Relaxed point defects in CaHfS3 (Pnma)

Each is one defect in a periodic cell, named by the atoms that it adds and removes. Nearby atoms may have rearranged, and its site needn't be the most stable one. Unless it was free, the lattice is the bulk crystal's, which may come from another functional.

One S vacancy (Ca16Hf16S47, charge +2), loosely relaxed in r2SCAN+rVV10:
79
Lattice="8.3312 -7.393 0 8.3312 7.393 0 0 0 13.821" pbc="T T T"
Hf 1.349 0.922 0.237
S 5.499 -2.762 0.546
S 13.837 0.927 0.503
S 5.498 4.611 0.547
S 5.489 0.925 0.583
Hf 9.924 -2.814 0.682
Hf 9.889 0.921 0.667
Hf 9.92 4.655 0.682
S 8.386 -4.717 1.466
S 8.334 -0.961 1.483
S 8.333 2.803 1.484
S 8.378 6.561 1.462
Ca 13.181 -0.933 2.714
Ca 13.179 2.781 2.712
Ca 5.337 -0.955 2.763
Ca 5.34 2.805 2.765
S 11.008 -2.955 2.863
S 10.988 0.925 2.862
S 11.004 4.808 2.863
S 15.064 0.923 4.021
S 6.826 -2.787 4.081
S 6.977 0.923 4.122
S 6.829 4.638 4.082
Ca 9.243 -0.95 4.207
Ca 9.24 2.797 4.208
Ca 8.832 -4.571 4.386
Ca 8.84 6.417 4.38
S 4.196 -0.879 5.403
S 4.197 2.722 5.402
S 12.446 -0.953 5.461
S 12.446 2.797 5.461
Hf 13.986 0.92 6.222
Hf 5.699 -2.748 6.28
S 1.406 0.924 6.286
Hf 5.785 0.92 6.278
Hf 5.701 4.59 6.281
S 9.678 -2.768 6.425
S 9.67 0.926 6.442
S 9.677 4.618 6.426
S 6.995 -4.634 7.329
S 15.324 -0.916 7.333
Hf 10.94 -4.617 7.545
Hf 2.609 -0.923 7.545
S 6.98 -0.942 7.452
S 6.98 2.785 7.454
Hf 10.913 -0.914 7.595
Hf 10.914 2.767 7.596
S 4.174 0.925 8.328
S 4.166 -2.76 8.359
S 12.497 -2.783 8.358
S 12.511 0.925 8.371
Ca 7.491 -6.47 9.488
Ca 7.579 -2.784 9.634
Ca 7.575 0.923 9.641
Ca 7.579 4.632 9.635
S 9.827 -4.644 9.72
S 1.498 -0.904 9.722
S 9.846 -0.925 9.799
S 9.846 2.772 9.799
S 5.663 -4.613 10.969
S 5.686 -0.932 10.986
S 13.993 -0.933 10.969
Ca 3.449 0.923 11.019
S 5.686 2.778 10.985
Ca 3.364 -2.769 11.092
Ca 11.693 -2.777 11.089
Ca 11.733 0.924 11.13
S 8.24 -6.469 12.214
S 8.316 -2.786 12.406
S 8.324 0.926 12.405
S 8.315 4.638 12.406
Hf 6.684 -4.57 13.181
Hf 15.011 -0.97 13.183
Hf 6.761 -0.916 13.168
Hf 6.761 2.77 13.167
S 11.145 -4.656 13.26
S 2.818 -0.893 13.269
S 11.139 -0.938 13.351
S 11.137 2.783 13.352

One Ca vacancy (Ca15Hf16S48, charge -2), relaxed in r2SCAN+rVV10:
79
Lattice="8.3312 -7.393 0 8.3312 7.393 0 0 0 13.821" pbc="T T T"
S 5.548 -2.775 0.535
S 5.549 0.927 0.531
S 13.858 0.927 0.54
S 5.548 4.628 0.535
Hf 1.653 0.921 0.576
Hf 9.933 0.921 0.643
Hf 9.931 -2.795 0.651
Hf 9.931 4.634 0.651
S 8.36 6.486 1.449
S 8.359 -4.641 1.451
S 8.356 -0.916 1.45
S 8.355 2.762 1.45
Ca 4.948 -0.919 2.706
Ca 13.292 -0.927 2.727
Ca 4.947 2.769 2.706
Ca 13.292 2.776 2.727
S 2.681 0.926 2.83
S 11.015 0.925 2.85
S 11.003 -2.755 2.864
S 11.004 4.604 2.864
S 6.828 -2.773 4.066
S 6.797 0.925 4.081
S 15.155 0.924 4.068
S 6.829 4.625 4.066
Ca 9.147 -4.621 4.162
Ca 9.105 -0.914 4.178
Ca 9.105 2.764 4.176
Ca 9.149 6.471 4.161
S 4.15 -0.938 5.452
S 12.494 -0.924 5.464
S 4.15 2.784 5.451
S 12.494 2.77 5.465
Hf 5.729 -2.769 6.261
Hf 5.676 0.922 6.294
Hf 14.065 0.921 6.266
Hf 5.729 4.61 6.26
S 9.67 -2.765 6.357
S 1.315 0.927 6.353
S 9.665 0.927 6.38
S 9.67 4.618 6.355
S 6.944 -4.617 7.443
S 6.962 -0.921 7.428
S 15.276 -0.931 7.437
S 6.961 2.767 7.433
Hf 10.886 -4.648 7.593
Hf 2.555 -0.887 7.593
Hf 10.893 -0.93 7.557
Hf 10.893 2.79 7.557
S 4.129 -2.755 8.347
S 12.461 -2.786 8.348
S 12.464 0.927 8.347
S 4.115 0.927 8.376
Ca 7.552 -6.473 9.654
S 9.709 -4.592 9.69
Ca 7.541 -2.761 9.656
S 1.381 -0.954 9.69
Ca 7.522 0.92 9.669
Ca 7.537 4.619 9.655
S 9.842 -0.926 9.761
S 9.836 2.776 9.759
S 5.658 -4.612 10.994
S 5.77 -0.938 10.955
S 13.984 -0.932 10.999
S 5.774 2.786 10.954
Ca 11.712 -2.971 11.076
Ca 3.38 -2.577 11.075
Ca 11.719 0.927 11.094
S 8.341 -6.466 12.378
S 8.355 -2.787 12.394
S 8.359 0.927 12.382
S 8.355 4.64 12.394
Hf 6.766 -0.918 13.146
Hf 6.768 2.774 13.147
Hf 6.778 -4.621 13.176
Hf 15.109 -0.916 13.176
S 11.162 -0.934 13.295
S 11.162 2.78 13.296
S 11.199 -4.597 13.352
S 2.866 -0.952 13.35

One Hf vacancy (Ca16Hf15S48, charge -4), relaxed in r2SCAN+rVV10:
79
Lattice="8.3312 -7.393 0 8.3312 7.393 0 0 0 13.821" pbc="T T T"
S 5.505 -2.791 0.509
S 5.425 0.927 0.497
S 13.878 0.925 0.518
S 5.507 4.639 0.513
Hf 9.906 -2.878 0.576
Hf 9.884 0.921 0.611
Hf 9.907 4.722 0.577
S 8.321 -0.907 1.42
S 8.322 2.752 1.42
S 8.311 -4.521 1.472
S 8.311 6.364 1.472
Ca 4.785 -0.88 2.686
Ca 13.387 -0.937 2.694
Ca 4.786 2.729 2.688
Ca 13.384 2.786 2.694
S 11.036 -2.708 2.812
S 11.016 0.925 2.817
S 11.036 4.557 2.815
S 2.745 0.925 2.95
Ca 9.316 -4.663 4.022
Ca 0.988 -0.878 4.023
S 6.83 -2.742 4.095
Ca 9.133 -0.931 4.097
S 6.823 0.924 4.102
S 15.21 0.925 4.089
Ca 9.131 2.78 4.097
S 6.83 4.591 4.095
S 4.178 -0.936 5.503
S 12.536 -0.918 5.461
S 4.178 2.78 5.503
S 12.537 2.761 5.462
Hf 5.755 -2.775 6.266
S 9.689 -2.769 6.338
Hf 5.728 0.92 6.28
S 9.691 0.927 6.329
Hf 14.117 0.919 6.264
Hf 5.754 4.616 6.265
S 9.689 4.622 6.338
S 1.333 0.926 6.389
S 6.967 -4.619 7.479
S 6.972 -0.92 7.474
Hf 10.9 -0.924 7.542
S 15.299 -0.932 7.48
S 6.972 2.764 7.475
Hf 10.899 2.781 7.543
Hf 10.888 -4.624 7.568
Hf 2.557 -0.912 7.569
S 12.473 0.926 8.34
S 4.132 -2.781 8.358
S 12.463 -2.76 8.358
S 4.112 0.927 8.393
Ca 7.469 -6.47 9.745
S 9.771 -4.591 9.725
Ca 7.478 -2.771 9.692
S 1.443 -0.954 9.727
S 9.816 -0.907 9.723
Ca 7.497 0.924 9.7
S 9.816 2.754 9.724
Ca 7.476 4.62 9.692
S 5.686 -4.612 11.021
S 5.656 -0.905 10.967
S 14.015 -0.933 11.023
S 5.657 2.755 10.967
Ca 3.429 -2.801 11.146
Ca 11.757 -2.744 11.143
Ca 11.79 0.925 11.139
Ca 3.167 0.925 11.316
S 8.385 -6.468 12.357
S 8.307 -2.714 12.352
S 8.265 0.925 12.379
S 8.31 4.568 12.351
S 11.154 -4.468 13.184
S 2.828 -1.075 13.193
Hf 6.69 -0.931 13.212
Hf 6.694 2.791 13.212
Hf 6.932 -4.663 13.253
S 11.127 -0.883 13.26
Hf 15.263 -0.872 13.252
S 11.126 2.728 13.262

One Hf vacancy (Ca16Hf15S48, charge -3, atomic moments summing to 0.7 μB), relaxed in r2SCAN+rVV10:
79
Lattice="8.3312 -7.393 0 8.3312 7.393 0 0 0 13.821" pbc="T T T"
S 5.519 -2.798 0.502
S 5.433 0.929 0.5
S 13.885 0.925 0.51
S 5.529 4.65 0.511
Hf 9.918 -2.861 0.59
Hf 9.888 0.918 0.629
Hf 9.918 4.697 0.6
S 8.318 -0.909 1.423
S 8.32 2.753 1.426
S 8.316 -4.525 1.475
S 8.331 6.376 1.472
Ca 4.838 -0.913 2.681
Ca 13.372 -0.932 2.697
Ca 4.84 2.765 2.682
Ca 13.375 2.782 2.697
S 11.03 -2.723 2.824
S 11.017 0.925 2.825
S 11.032 4.57 2.831
S 2.713 0.927 2.965
Ca 9.246 -4.635 4.058
S 6.819 -2.74 4.087
Ca 9.129 -0.922 4.107
S 6.803 0.925 4.085
S 15.194 0.924 4.082
Ca 9.128 2.771 4.11
S 6.821 4.593 4.086
Ca 9.249 6.487 4.059
S 4.16 -0.926 5.483
S 12.525 -0.917 5.459
S 4.16 2.772 5.483
S 12.525 2.762 5.46
Hf 5.745 -2.779 6.263
S 9.679 -2.765 6.344
Hf 5.721 0.92 6.277
S 9.683 0.927 6.339
Hf 14.103 0.92 6.264
Hf 5.744 4.619 6.262
S 9.679 4.619 6.346
S 1.332 0.927 6.377
S 6.965 -4.616 7.467
S 6.962 -0.92 7.459
Hf 10.899 -0.922 7.544
S 15.297 -0.934 7.467
S 6.963 2.764 7.459
Hf 10.899 2.779 7.544
Hf 10.883 -4.623 7.568
Hf 2.553 -0.912 7.569
S 12.474 0.926 8.344
S 4.131 -2.773 8.351
S 12.463 -2.767 8.35
S 4.11 0.928 8.39
Ca 7.475 -6.47 9.739
S 9.775 -4.597 9.729
Ca 7.489 -2.769 9.683
S 1.448 -0.948 9.733
S 9.818 -0.908 9.728
Ca 7.501 0.924 9.684
S 9.818 2.755 9.729
Ca 7.488 4.617 9.683
S 5.689 -4.613 11.018
S 5.66 -0.91 10.963
S 14.021 -0.934 11.019
S 5.665 2.76 10.966
Ca 3.421 -2.805 11.138
Ca 11.75 -2.743 11.136
Ca 11.782 0.924 11.137
Ca 3.154 0.925 11.309
S 8.414 -6.469 12.364
S 8.321 -2.721 12.354
S 8.276 0.926 12.377
S 8.329 4.575 12.354
Hf 6.935 -4.673 13.231
S 11.179 -4.466 13.204
S 2.863 -1.084 13.222
Hf 6.71 -0.925 13.19
Hf 15.264 -0.869 13.233
Hf 6.715 2.787 13.193
S 11.134 -0.883 13.276
S 11.134 2.726 13.278

One interstitial S atom (Ca16Hf16S49, charge -2), loosely relaxed in r2SCAN+rVV10:
81
Lattice="8.3312 -7.393 0 8.3312 7.393 0 0 0 13.821" pbc="T T T"
Hf 10.307 -2.776 0.429
S 5.573 -2.773 0.597
Hf 1.743 0.918 0.558
S 5.437 0.885 0.575
Hf 10.06 0.93 0.56
S 13.776 0.965 0.58
Hf 9.434 4.624 0.789
S 6.805 4.626 1.326
S 8.574 -4.506 1.366
S 8.568 -1.042 1.363
S 8.366 2.406 1.486
S 8.377 6.839 1.486
Ca 4.884 -0.954 2.717
Ca 13.206 2.802 2.715
S 11.206 -2.771 2.756
Ca 13.415 -0.895 2.823
S 11.087 0.89 2.841
S 2.761 0.96 2.843
Ca 5.086 2.745 2.818
S 10.868 4.621 2.838
Ca 9.23 -4.603 4.067
S 6.861 -2.772 4.065
Ca 9.228 -0.942 4.065
S 6.877 0.859 4.094
S 15.209 0.988 4.096
Ca 9.21 2.73 4.183
Ca 9.213 6.512 4.183
S 7.013 4.621 4.297
S 4.203 -0.936 5.478
S 12.569 -0.927 5.482
S 4.238 2.77 5.481
S 12.534 2.777 5.479
Hf 5.785 -2.779 6.257
S 9.717 -2.771 6.292
Hf 5.797 0.905 6.284
Hf 14.129 0.932 6.285
Hf 5.778 4.615 6.348
S 1.374 0.921 6.351
S 9.706 0.929 6.351
S 9.713 4.621 6.395
S 6.992 -4.614 7.479
Hf 10.899 -4.624 7.532
S 6.992 -0.938 7.475
Hf 10.9 -0.915 7.533
S 15.331 -0.908 7.505
S 7 2.749 7.505
Hf 2.595 -0.936 7.575
Hf 10.927 2.789 7.576
S 12.464 -2.772 8.336
S 4.159 0.927 8.328
S 12.49 0.923 8.328
S 4.173 -2.772 8.374
Ca 7.536 -6.468 9.73
S 9.8 -4.634 9.682
Ca 7.539 -2.771 9.694
S 9.804 -0.913 9.685
Ca 7.532 0.914 9.726
Ca 7.492 4.621 9.7
S 1.515 -0.934 9.76
S 9.842 2.778 9.759
S 14.028 -0.869 10.948
S 5.701 2.717 10.944
S 5.702 -4.584 11.037
Ca 11.828 -2.773 11.001
S 5.694 -0.965 11.037
Ca 3.486 0.833 11.03
Ca 11.817 1.019 11.033
Ca 3.383 -2.779 11.188
S 8.232 -6.561 12.442
S 8.354 -2.77 12.372
S 8.225 1.012 12.435
S 8.229 4.624 12.363
S 10.974 -4.787 12.897
S 10.981 -0.755 12.908
Hf 6.85 -4.631 13.244
Hf 6.842 -0.909 13.242
S 2.741 -1.058 13.334
Hf 14.924 -1.006 13.323
Hf 6.6 2.859 13.321
S 11.076 2.899 13.343
S 12.977 -2.78 13.551

One interstitial Ca atom (Ca17Hf16S48, charge +2), loosely relaxed in r2SCAN+rVV10:
81
Lattice="8.3312 -7.393 0 8.3312 7.393 0 0 0 13.821" pbc="T T T"
S 13.911 0.921 0.422
S 5.58 4.627 0.421
S 5.578 -2.763 0.519
Hf 9.948 -2.764 0.548
S 5.579 0.917 0.517
Hf 9.95 0.91 0.548
Hf 1.596 0.938 0.62
Hf 9.926 4.601 0.621
S 8.364 -4.584 1.42
S 8.365 2.732 1.419
S 8.338 6.467 1.421
S 8.502 -0.927 1.596
S 11.309 -2.946 2.588
Ca 13.822 -0.925 2.62
S 11.305 1.101 2.59
Ca 4.879 -0.925 2.681
Ca 5.135 2.757 2.651
Ca 13.467 2.787 2.653
S 2.701 0.945 2.804
S 11.031 4.601 2.804
Ca 10.457 -0.924 3.894
Ca 9.24 -4.598 4.083
S 6.66 -2.82 4.118
S 6.663 0.972 4.115
S 15.295 0.979 4.079
Ca 9.233 2.748 4.082
S 6.963 4.566 4.08
Ca 9.274 6.468 4.119
Ca 7.974 -0.925 5.345
S 12.675 -0.926 5.408
S 12.422 2.66 5.431
S 4.092 2.878 5.429
S 3.991 -0.924 5.458
S 9.748 -2.703 6.233
S 9.747 0.856 6.233
Hf 5.436 -2.875 6.287
Hf 5.438 1.02 6.289
Hf 14.178 0.951 6.255
Hf 5.844 4.587 6.256
S 1.264 0.976 6.375
S 9.596 4.572 6.373
S 6.927 -4.535 7.432
S 6.929 2.684 7.43
Hf 2.416 -0.922 7.547
S 15.313 -0.927 7.45
Hf 10.836 -4.609 7.571
S 6.657 -0.928 7.565
Hf 11.005 -0.921 7.587
Hf 10.833 2.766 7.572
S 12.492 -2.793 8.311
S 12.491 0.948 8.311
S 4.01 -2.781 8.381
S 4.012 0.936 8.38
Ca 7.508 -6.447 9.64
Ca 7.508 4.598 9.64
S 9.76 -4.568 9.725
Ca 7.455 -2.757 9.665
S 9.796 -0.926 9.659
Ca 7.456 0.904 9.664
S 9.759 2.717 9.726
S 1.424 -0.925 9.763
S 14.008 -0.925 10.914
S 5.656 -4.605 10.953
Ca 11.723 -2.779 11.05
S 5.635 -0.926 11.026
Ca 11.723 0.928 11.049
S 5.657 2.753 10.952
Ca 3.305 -2.765 11.113
Ca 3.307 0.915 11.114
S 8.388 -6.447 12.323
S 8.367 -2.744 12.337
S 8.366 0.897 12.337
S 8.388 4.602 12.323
Hf 6.789 -4.614 13.121
Hf 15.146 -0.922 13.067
Hf 6.789 2.771 13.12
S 11.177 -4.641 13.237
Hf 6.79 -0.923 13.183
S 11.179 -0.927 13.189
S 11.175 2.787 13.235
S 2.841 -0.926 13.321

One interstitial Ca atom (Ca17Hf16S48, charge +1, atomic moments summing to 0.5 μB), loosely relaxed in r2SCAN+rVV10:
81
Lattice="8.3312 -7.393 0 8.3312 7.393 0 0 0 13.821" pbc="T T T"
S 13.912 0.918 0.428
S 5.581 4.628 0.428
S 5.579 -2.761 0.529
Hf 9.951 -2.774 0.542
S 5.579 0.916 0.528
Hf 9.953 0.918 0.542
Hf 1.595 0.938 0.622
Hf 9.926 4.601 0.621
S 8.366 -4.584 1.424
S 8.366 2.733 1.422
S 8.34 6.467 1.422
S 8.506 -0.927 1.578
S 11.304 -2.94 2.584
Ca 13.817 -0.925 2.631
S 11.304 1.095 2.584
Ca 4.879 -0.925 2.704
Ca 5.138 2.759 2.671
Ca 13.47 2.786 2.672
S 2.697 0.946 2.803
S 11.026 4.599 2.803
Ca 10.438 -0.923 3.896
Ca 9.223 -4.605 4.11
S 6.665 -2.813 4.12
S 6.667 0.962 4.116
S 15.285 0.976 4.08
Ca 9.217 2.754 4.109
S 6.954 4.568 4.08
Ca 9.266 6.469 4.148
Ca 7.975 -0.925 5.375
S 12.663 -0.925 5.397
S 12.42 2.668 5.424
S 4.091 2.872 5.424
S 3.989 -0.925 5.456
S 9.742 -2.71 6.226
S 9.741 0.863 6.226
Hf 5.44 -2.878 6.306
Hf 14.159 0.948 6.273
Hf 5.443 1.021 6.307
Hf 5.826 4.591 6.273
S 1.255 0.975 6.376
S 9.587 4.572 6.374
S 6.938 -4.539 7.436
S 15.327 -0.926 7.448
S 6.939 2.688 7.435
Hf 2.432 -0.923 7.532
Hf 10.85 -4.608 7.551
S 6.663 -0.928 7.583
Hf 11.006 -0.921 7.564
Hf 10.849 2.766 7.551
S 12.501 -2.787 8.318
S 12.5 0.94 8.318
S 4.02 -2.784 8.388
S 4.022 0.937 8.386
Ca 7.522 -6.454 9.609
Ca 7.464 -2.759 9.649
S 9.796 -0.925 9.649
Ca 7.465 0.906 9.648
Ca 7.522 4.605 9.609
S 9.767 -4.568 9.72
S 9.766 2.718 9.719
S 1.435 -0.924 9.763
S 14.01 -0.925 10.916
S 5.658 -4.607 10.956
Ca 11.717 -2.779 11.035
S 5.629 -0.927 11.032
Ca 11.718 0.928 11.034
S 5.659 2.757 10.954
Ca 3.298 -2.767 11.099
Ca 3.301 0.917 11.099
S 8.385 -6.447 12.321
S 8.361 -2.746 12.336
S 8.361 0.9 12.336
S 8.385 4.602 12.321
Hf 6.786 -4.615 13.124
Hf 15.145 -0.922 13.066
Hf 6.786 2.772 13.122
S 11.178 -4.645 13.228
Hf 6.787 -0.921 13.182
S 11.172 -0.927 13.182
S 11.176 2.791 13.227
S 2.839 -0.926 13.314

One interstitial Hf atom (Ca16Hf17S48, charge +4), loosely relaxed in r2SCAN+rVV10:
81
Lattice="8.3312 -7.393 0 8.3312 7.393 0 0 0 13.821" pbc="T T T"
S 5.386 -2.84 0.508
S 5.387 0.975 0.506
Hf 9.464 -2.968 0.575
Hf 1.645 0.909 0.648
Hf 9.467 1.093 0.575
Hf 9.973 4.608 0.645
S 13.803 0.768 0.663
S 5.472 4.762 0.666
Hf 12.033 -0.935 1.22
S 8.137 -0.934 1.42
S 8.186 -4.764 1.5
S 8.186 2.889 1.499
S 8.425 6.457 1.493
S 10.969 -2.668 2.613
S 10.976 0.795 2.619
Ca 5.05 -0.936 2.784
S 2.76 0.998 2.813
Ca 5.107 2.775 2.826
Ca 13.428 2.754 2.826
S 11.084 4.526 2.812
Ca 14.482 -0.929 3.082
S 6.844 -2.801 4.07
S 6.847 0.932 4.071
S 7.133 -6.297 4.286
Ca 9.321 -4.611 4.263
Ca 1.242 -0.933 4.271
Ca 8.92 -0.938 4.302
Ca 9.311 2.737 4.263
S 7.134 4.434 4.284
S 12.654 -0.936 5.336
S 4.178 2.809 5.449
S 4.14 -0.937 5.461
S 12.51 2.712 5.452
Hf 5.725 -2.798 6.259
Hf 5.723 0.925 6.258
Hf 14.12 0.913 6.344
Hf 5.786 4.608 6.344
S 9.741 -2.77 6.353
S 9.743 0.901 6.352
S 1.384 0.916 6.466
S 9.715 4.612 6.464
S 7.01 -0.936 7.34
S 6.997 -4.6 7.465
Hf 10.977 -0.934 7.508
S 15.336 -0.937 7.513
S 6.999 2.726 7.459
Hf 10.946 -4.636 7.581
Hf 2.62 -0.932 7.631
Hf 10.945 2.772 7.581
S 4.202 -2.793 8.371
S 12.524 -2.769 8.359
S 4.203 0.928 8.371
S 12.522 0.9 8.358
Ca 7.506 -2.756 9.54
Ca 7.504 0.889 9.54
Ca 7.578 -6.476 9.617
Ca 7.579 4.603 9.615
S 9.812 -0.935 9.686
S 9.805 -4.62 9.751
S 1.5 -0.935 9.807
S 9.805 2.747 9.752
S 5.587 -0.936 10.937
S 5.578 -4.67 10.961
Ca 3.33 -2.796 11.048
Ca 11.619 -2.807 10.974
Ca 3.332 0.928 11.047
Ca 11.62 0.933 10.972
S 5.579 2.801 10.961
S 13.915 -0.936 11.063
S 8.146 -2.794 12.311
S 8.146 0.932 12.314
S 8.279 -6.423 12.405
S 8.28 4.56 12.402
Hf 6.596 -4.625 13.103
S 10.758 -0.935 13.087
Hf 15.194 -0.933 13.078
Hf 6.598 2.766 13.105
Hf 6.521 -0.934 13.166
S 11.027 -4.549 13.28
S 2.783 -0.935 13.262
S 11.03 2.675 13.28

One interstitial Hf atom (Ca16Hf17S48, charge +3, atomic moments summing to 0.6 μB), loosely relaxed in r2SCAN+rVV10:
81
Lattice="8.3312 -7.393 0 8.3312 7.393 0 0 0 13.821" pbc="T T T"
S 5.381 -2.836 0.503
S 5.381 0.971 0.503
Hf 9.484 -2.966 0.567
Hf 1.619 0.91 0.629
Hf 9.489 1.091 0.563
Hf 9.947 4.609 0.629
S 13.792 0.793 0.66
S 5.465 4.734 0.665
Hf 12.071 -0.935 1.186
S 8.131 -0.933 1.423
S 8.182 -4.753 1.5
S 8.187 2.879 1.5
S 8.405 6.458 1.506
S 10.974 -2.651 2.609
S 10.978 0.779 2.615
Ca 5.045 -0.934 2.748
S 2.75 0.995 2.806
Ca 5.095 2.759 2.803
Ca 13.42 2.764 2.803
S 11.081 4.53 2.806
Ca 14.465 -0.931 3.088
S 6.843 -2.797 4.072
S 6.848 0.929 4.074
Ca 9.327 -4.602 4.233
Ca 9.325 2.736 4.233
S 7.132 -6.296 4.29
Ca 1.247 -0.935 4.251
Ca 8.946 -0.938 4.253
S 7.132 4.432 4.287
S 12.657 -0.937 5.346
S 4.184 2.808 5.449
S 4.146 -0.936 5.459
S 12.516 2.712 5.451
Hf 5.729 -2.797 6.259
S 9.743 -2.767 6.341
Hf 5.728 0.923 6.258
S 9.743 0.901 6.338
Hf 14.123 0.913 6.348
Hf 5.789 4.606 6.347
S 1.388 0.915 6.452
S 9.72 4.612 6.453
S 7.005 -0.936 7.359
S 6.996 -4.601 7.468
Hf 10.967 -0.931 7.509
S 15.335 -0.938 7.527
S 6.997 2.728 7.466
Hf 10.94 -4.635 7.577
Hf 2.619 -0.932 7.631
Hf 10.939 2.771 7.578
S 4.197 -2.795 8.373
S 12.517 -2.768 8.358
S 4.198 0.93 8.373
S 12.516 0.901 8.358
Ca 7.565 -6.47 9.645
Ca 7.486 -2.77 9.566
Ca 7.484 0.9 9.566
Ca 7.565 4.598 9.645
S 9.808 -4.624 9.746
S 9.802 -0.936 9.678
S 9.808 2.752 9.748
S 1.496 -0.934 9.799
S 5.594 -0.934 10.937
S 5.578 -4.671 10.976
Ca 11.619 -2.81 10.988
Ca 11.62 0.936 10.987
S 5.579 2.802 10.979
Ca 3.334 -2.785 11.083
S 13.909 -0.936 11.065
Ca 3.336 0.918 11.085
S 8.159 -2.8 12.312
S 8.163 0.934 12.312
S 8.29 -6.446 12.398
S 8.289 4.58 12.399
Hf 6.614 -4.636 13.127
S 10.762 -0.938 13.081
Hf 15.163 -0.93 13.107
Hf 6.618 2.771 13.131
Hf 6.543 -0.932 13.177
S 11.037 -4.555 13.276
S 2.79 -0.936 13.275
S 11.039 2.686 13.274

S in place of one Ca atom (Ca15Hf16S49, charge +2), relaxed in r2SCAN+rVV10:
80
Lattice="8.3312 -7.393 0 8.3312 7.393 0 0 0 13.821" pbc="T T T"
S 13.765 0.923 0.436
S 5.462 -2.741 0.509
S 5.425 0.924 0.531
S 5.461 4.594 0.506
Hf 1.537 0.921 0.581
Hf 9.935 0.924 0.623
Hf 9.868 -2.83 0.652
Hf 9.869 4.669 0.651
S 8.256 -4.623 1.421
S 8.258 6.464 1.419
S 8.312 -0.904 1.505
S 8.311 2.749 1.505
Ca 13.226 -0.93 2.685
Ca 13.224 2.776 2.684
Ca 4.778 -0.925 2.756
Ca 4.775 2.773 2.752
S 10.908 -2.77 2.884
S 2.552 0.925 2.852
S 10.949 0.923 2.862
S 10.91 4.619 2.883
S 6.766 -2.737 4.042
S 6.84 0.924 4.024
S 15.113 0.923 4.012
S 6.764 4.583 4.046
Ca 9.019 -4.62 4.171
Ca 9.116 -0.916 4.233
Ca 9.118 2.763 4.233
Ca 9.019 6.467 4.169
S 12.474 -0.933 5.457
S 12.474 2.776 5.456
S 4.172 -0.846 5.572
S 4.168 2.684 5.575
Hf 5.712 -2.772 6.238
Hf 5.878 0.919 6.21
Hf 14.072 0.919 6.22
Hf 5.707 4.61 6.24
S 9.648 -2.727 6.442
S 1.386 0.924 6.437
S 9.653 4.579 6.444
S 9.662 0.924 6.529
S 6.991 -4.626 7.36
S 6.997 -0.941 7.445
S 15.322 -0.928 7.36
S 6.998 2.784 7.44
Hf 10.81 -4.539 7.599
Hf 2.484 -0.999 7.6
Hf 11.017 -0.92 7.594
Hf 11.018 2.769 7.594
S 12.499 -2.812 8.382
S 4.172 -2.731 8.38
S 12.571 0.923 8.373
S 4.173 0.928 8.453
Ca 7.997 0.926 9.385
Ca 7.758 -2.831 9.477
Ca 7.763 4.671 9.468
Ca 7.515 -6.47 9.62
S 9.804 -4.661 9.779
S 1.472 -0.889 9.776
S 9.94 -0.941 9.807
S 9.946 2.786 9.808
S 4.505 0.924 10.59
S 5.666 -4.497 10.928
S 14 -1.054 10.927
S 5.647 -0.782 10.901
S 5.644 2.632 10.907
Ca 11.597 -2.855 11.124
Ca 3.268 -2.69 11.121
Ca 11.886 0.92 11.172
S 8.243 -2.694 12.333
S 8.246 4.542 12.332
S 8.258 -6.467 12.351
S 8.278 0.925 12.375
Hf 6.714 -4.609 13.14
Hf 15.047 -0.934 13.137
S 11.098 -4.603 13.323
S 2.767 -0.947 13.322
S 11.109 -0.946 13.322
S 11.115 2.79 13.317
Hf 6.825 -0.898 13.4
Hf 6.824 2.748 13.402

S in place of one Ca atom (Ca15Hf16S49, charge -2), loosely relaxed in r2SCAN+rVV10:
80
Lattice="8.3312 -7.393 0 8.3312 7.393 0 0 0 13.821" pbc="T T T"
S 3.165 -1.176 0.372
S 5.674 -2.781 0.55
Hf 1.694 0.906 0.455
S 5.593 0.927 0.49
S 13.844 0.952 0.514
S 5.592 4.632 0.517
Hf 9.984 0.875 0.63
Hf 9.906 -2.802 0.673
Hf 9.715 4.479 0.717
S 8.397 -4.669 1.416
S 8.373 -0.887 1.448
S 8.338 6.527 1.405
S 8.295 2.649 1.493
Ca 4.98 -0.875 2.704
Ca 13.301 -0.909 2.71
Ca 4.873 2.782 2.669
Ca 13.274 2.797 2.706
S 2.657 0.986 2.82
S 11.003 -2.718 2.873
S 11.026 0.94 2.854
S 10.958 4.6 2.866
S 6.834 -2.758 4.049
S 15.149 0.946 4.037
S 6.823 4.637 4.036
Ca 9.169 -4.603 4.136
S 6.791 0.94 4.075
Ca 9.166 6.504 4.121
Ca 9.103 -0.897 4.183
Ca 9.076 2.774 4.215
S 4.144 -0.924 5.423
S 12.488 -0.91 5.443
S 4.142 2.795 5.436
S 12.491 2.789 5.444
Hf 5.728 -2.752 6.24
Hf 14.062 0.933 6.237
Hf 5.721 4.624 6.229
S 1.31 0.95 6.322
Hf 5.664 0.934 6.285
S 9.663 4.627 6.33
S 9.666 -2.748 6.358
S 9.664 0.937 6.38
S 6.944 -4.601 7.415
S 6.96 -0.906 7.413
S 15.269 -0.92 7.405
S 6.96 2.778 7.405
Hf 2.551 -0.87 7.544
Hf 10.912 -0.921 7.546
Hf 10.903 2.805 7.535
Hf 10.887 -4.638 7.575
S 12.468 -2.78 8.338
S 4.124 -2.73 8.329
S 12.474 0.946 8.335
S 4.109 0.93 8.37
Ca 7.496 -6.452 9.618
Ca 7.586 -2.771 9.611
S 1.308 -0.95 9.594
Ca 7.547 0.928 9.643
Ca 7.514 4.619 9.614
S 9.72 -4.612 9.683
S 9.84 2.792 9.744
S 9.856 -0.915 9.752
S 5.859 -0.975 10.912
S 5.785 2.791 10.926
S 5.639 -4.579 10.976
Ca 3.295 -2.588 11.004
S 13.984 -0.93 10.971
Ca 11.691 -2.954 11.07
Ca 11.727 0.943 11.093
S 8.301 -6.441 12.33
S 8.41 -2.8 12.357
S 2.955 -0.178 12.396
S 8.405 0.952 12.359
S 8.413 4.677 12.37
Hf 6.786 -4.607 13.147
Hf 6.85 -0.922 13.1
Hf 6.765 2.763 13.113
Hf 15.098 -0.883 13.164
S 11.193 -0.933 13.284
S 11.151 2.814 13.32
S 11.274 -4.485 13.409
